Relaxed structures: P4/nmm PbBrF(001) on Fm-3m MgO(100)

1 cell of PbBrF(001) on 2 of MgO(100), with [010] along [001]; the film is strained by +0.2% and +0.2% in the plane and −0.1% along its normal. The learned potential PET-MAD placed the film on the substrate, for up to three pairs of terminations. DFT then relaxed up to 6 Å on each side of the interface, with the rest of the substrate held and the rest of the film rigid, and the same atoms of each slab alone.

The interface (6 Br, 6 F, 18 Mg, 18 O and 6 Pb atoms), relaxed in r2SCAN+rVV10:
54
Lattice="2.9591 2.9591 0 -2.9591 2.9591 0 0 0 53.76" pbc="T T F"
O 1.477 1.479 6.653
Mg -0.003 2.959 6.669
Mg 2.956 2.959 6.669
O 1.477 4.438 6.653
Mg 1.477 1.479 8.758
O -0.003 2.958 8.776
O 2.956 2.959 8.776
Mg 1.477 4.439 8.758
O 1.478 1.479 10.87
Mg -0.002 2.959 10.852
Mg 2.957 2.959 10.852
O 1.478 4.438 10.87
O 0 0 12.952
Mg -1.48 1.48 12.952
Mg 1.48 1.48 12.952
O 0 2.959 12.952
Mg 0 0 15.044
O -1.48 1.48 15.044
O 1.48 1.48 15.044
Mg 0 2.959 15.044
O 0 0 17.137
Mg -1.48 1.48 17.137
Mg 1.48 1.48 17.137
O 0 2.959 17.137
O 1.479 1.479 19.242
Mg -0.001 2.958 19.24
Mg 2.959 2.958 19.237
O 1.479 4.438 19.242
Mg 1.479 1.478 21.346
O -0.001 2.958 21.346
O 2.958 2.958 21.34
Mg 1.478 4.437 21.346
Mg 2.958 2.958 23.406
O 1.479 1.478 23.473
Mg -0.001 2.957 23.454
O 1.478 4.436 23.473
Br -0.052 2.906 26.576
Pb -0.067 5.85 27.796
F -1.536 4.381 29.242
F 1.42 4.378 29.24
Pb -0.062 2.896 30.679
Br 2.899 2.898 31.872
Br -0.06 2.898 34.129
Pb 2.899 2.898 35.319
F 1.419 1.419 36.769
F 1.419 4.378 36.769
Pb -0.06 2.898 38.22
Br 2.899 2.898 39.41
Br -0.06 2.898 41.667
Pb 2.898 2.901 42.863
F -1.537 4.38 44.319
F 1.422 4.38 44.314
Pb -0.069 2.909 45.773
Br -0.055 5.855 47.042

The strained slab of P4/nmm PbBrF(001) alone (6 Br, 6 F and 6 Pb atoms), relaxed in r2SCAN+rVV10:
18
Lattice="2.9591 2.9591 0 -2.9591 2.9591 0 0 0 33.6" pbc="T T F"
Br -0.072 2.881 6.568
Pb -0.072 5.845 7.825
F -1.552 4.36 9.262
F 1.407 4.361 9.263
Pb -0.072 2.884 10.706
Br 2.886 2.886 11.902
Br -0.073 2.886 14.158
Pb 2.886 2.886 15.349
F 1.406 1.406 16.799
F 1.406 4.365 16.799
Pb -0.073 2.886 18.249
Br 2.886 2.886 19.439
Br -0.073 2.886 21.696
Pb 2.886 2.889 22.893
F -1.55 4.367 24.348
F 1.409 4.367 24.343
Pb -0.082 2.897 25.802
Br -0.068 5.843 27.071
